Relaxed structures: SrInGeH

In SrInGeH, every Sr atom was replaced by Ca or Ba. Each began in the structure of SrInGeH, and the atoms and the lattice relaxed within its symmetry.

SrInGeH (P3m1), relaxed in LDA (Quantum ESPRESSO):
{"group": "P3m1", "cell": {"a": 4.365, "c": 4.903}, "sites": [["Ge", "1c", "2/3", "1/3", 0.6106], ["H", "1b", "1/3", "2/3", 0.0753], ["In", "1b", "1/3", "2/3", 0.467], ["Sr", "1a", 0, 0, 0.0084]]}

SrInGeH (P3m1), relaxed in vdW-DF3-opt2 (Quantum ESPRESSO):
{"group": "P3m1", "cell": {"a": 4.432, "c": 5.062}, "sites": [["Ge", "1c", "2/3", "1/3", 0.6107], ["H", "1b", "1/3", "2/3", 0.0793], ["In", "1b", "1/3", "2/3", 0.4655], ["Sr", "1a", 0, 0, 0.0058]]}

SrInGeH (P3m1), relaxed in LAK (VASP):
{"group": "P3m1", "cell": {"a": 4.492, "c": 5.283}, "sites": [["Ge", "1c", "2/3", "1/3", 0.6033], ["H", "1b", "1/3", "2/3", 0.0944], ["In", "1b", "1/3", "2/3", 0.4646], ["Sr", "1a", 0, 0, 0.9988]]}

SrInGeH (P3m1), relaxed in HISS (our DFT code):
{"group": "P3m1", "cell": {"a": 4.414, "c": 5.175}, "sites": [["Ge", "1c", "2/3", "1/3", 0.6], ["H", "1b", "1/3", "2/3", 0.0949], ["In", "1b", "1/3", "2/3", 0.4661], ["Sr", "1a", 0, 0, 0.0002]]}

CaInGeH (P3m1), relaxed in HSE06 (our DFT code):
{"group": "P3m1", "cell": {"a": 4.344, "c": 5.007}, "sites": [["Ca", "1a", 0, 0, 0.9926], ["Ge", "1c", "2/3", "1/3", 0.6241], ["H", "1b", "1/3", "2/3", 0.0819], ["In", "1b", "1/3", "2/3", 0.4627]]}

CaInGeH (P3m1), relaxed in LDA (Quantum ESPRESSO):
{"group": "P3m1", "cell": {"a": 4.265, "c": 4.756}, "sites": [["Ca", "1a", 0, 0, 0.0013], ["Ge", "1c", "2/3", "1/3", 0.634], ["H", "1b", "1/3", "2/3", 0.0646], ["In", "1b", "1/3", "2/3", 0.4614]]}

CaInGeH (P3m1), relaxed in vdW-DF3-opt2 (Quantum ESPRESSO):
{"group": "P3m1", "cell": {"a": 4.328, "c": 4.914}, "sites": [["Ca", "1a", 0, 0, 0.997], ["Ge", "1c", "2/3", "1/3", 0.6333], ["H", "1b", "1/3", "2/3", 0.0705], ["In", "1b", "1/3", "2/3", 0.4605]]}

CaInGeH (P3m1), relaxed in LAK (VASP):
{"group": "P3m1", "cell": {"a": 4.388, "c": 5.184}, "sites": [["Ca", "1a", 0, 0, 0.9764], ["Ge", "1c", "2/3", "1/3", 0.6317], ["H", "1b", "1/3", "2/3", 0.0912], ["In", "1b", "1/3", "2/3", 0.4619]]}

CaInGeH (P3m1), relaxed in HISS (our DFT code):
{"group": "P3m1", "cell": {"a": 4.326, "c": 5.038}, "sites": [["Ca", "1a", 0, 0, 0.9894], ["Ge", "1c", "2/3", "1/3", 0.62], ["H", "1b", "1/3", "2/3", 0.0879], ["In", "1b", "1/3", "2/3", 0.4639]]}

BaInGeH (P3m1), relaxed in LDA (Quantum ESPRESSO):
{"group": "P3m1", "cell": {"a": 4.48, "c": 5.09}, "sites": [["Ba", "1a", 0, 0, 0.0076], ["Ge", "1c", "2/3", "1/3", 0.5904], ["H", "1b", "1/3", "2/3", 0.092], ["In", "1b", "1/3", "2/3", 0.4712]]}

BaInGeH (P3m1), relaxed in vdW-DF3-opt2 (Quantum ESPRESSO):
{"group": "P3m1", "cell": {"a": 4.553, "c": 5.239}, "sites": [["Ba", "1a", 0, 0, 0.0064], ["Ge", "1c", "2/3", "1/3", 0.5922], ["H", "1b", "1/3", "2/3", 0.0935], ["In", "1b", "1/3", "2/3", 0.4691]]}

BaInGeH (P3m1), relaxed in LAK (VASP):
{"group": "P3m1", "cell": {"a": 4.613, "c": 5.502}, "sites": [["Ba", "1a", 0, 0, 0.0008], ["Ge", "1c", "2/3", "1/3", 0.586], ["H", "1b", "1/3", "2/3", 0.1077], ["In", "1b", "1/3", "2/3", 0.4667]]}

BaInGeH (P3m1), relaxed in HISS (our DFT code):
{"group": "P3m1", "cell": {"a": 4.519, "c": 5.359}, "sites": [["Ba", "1a", 0, 0, 0.0025], ["Ge", "1c", "2/3", "1/3", 0.5832], ["H", "1b", "1/3", "2/3", 0.108], ["In", "1b", "1/3", "2/3", 0.4676]]}

BaInGeH (P3m1), held on the lattice of SrInGeH, relaxed in HSE06 (our DFT code):
{"group": "P3m1", "cell": {"a": 4.438, "c": 5.156}, "sites": [["Ba", "1a", 0, 0, 0.0081], ["Ge", "1c", "2/3", "1/3", 0.587], ["H", "1b", "1/3", "2/3", 0.0958], ["In", "1b", "1/3", "2/3", 0.4703]]}

BaInGeH (P3m1), held on the lattice of SrInGeH, relaxed in PBEsol (our DFT code):
{"group": "P3m1", "cell": {"a": 4.415, "c": 5.001}, "sites": [["Ba", "1a", 0, 0, 0.0114], ["Ge", "1c", "2/3", "1/3", 0.5914], ["H", "1b", "1/3", "2/3", 0.0852], ["In", "1b", "1/3", "2/3", 0.4733]]}

BaInGeH (P3m1), held on the lattice of SrInGeH, relaxed in r2SCAN (our DFT code):
{"group": "P3m1", "cell": {"a": 4.434, "c": 5.153}, "sites": [["Ba", "1a", 0, 0, 0.0085], ["Ge", "1c", "2/3", "1/3", 0.5852], ["H", "1b", "1/3", "2/3", 0.0966], ["In", "1b", "1/3", "2/3", 0.4709]]}

BaInGeH (P3m1), held on the lattice of SrInGeH, relaxed in LDA (Quantum ESPRESSO):
{"group": "P3m1", "cell": {"a": 4.366, "c": 4.903}, "sites": [["Ba", "1a", 0, 0, 0.0131], ["Ge", "1c", "2/3", "1/3", 0.5903], ["H", "1b", "1/3", "2/3", 0.0824], ["In", "1b", "1/3", "2/3", 0.4754]]}

BaInGeH (P3m1), held on the lattice of SrInGeH, relaxed in vdW-DF3-opt2 (Quantum ESPRESSO):
{"group": "P3m1", "cell": {"a": 4.432, "c": 5.062}, "sites": [["Ba", "1a", 0, 0, 0.0111], ["Ge", "1c", "2/3", "1/3", 0.5921], ["H", "1b", "1/3", "2/3", 0.0859], ["In", "1b", "1/3", "2/3", 0.4721]]}

BaInGeH (P3m1), held on the lattice of SrInGeH, relaxed in LAK (VASP):
{"group": "P3m1", "cell": {"a": 4.491, "c": 5.284}, "sites": [["Ba", "1a", 0, 0, 0.0073], ["Ge", "1c", "2/3", "1/3", 0.5853], ["H", "1b", "1/3", "2/3", 0.0997], ["In", "1b", "1/3", "2/3", 0.4689]]}

BaInGeH (P3m1), held on the lattice of SrInGeH, relaxed in HISS (our DFT code):
{"group": "P3m1", "cell": {"a": 4.414, "c": 5.176}, "sites": [["Ba", "1a", 0, 0, 0.0074], ["Ge", "1c", "2/3", "1/3", 0.5837], ["H", "1b", "1/3", "2/3", 0.1001], ["In", "1b", "1/3", "2/3", 0.4701]]}
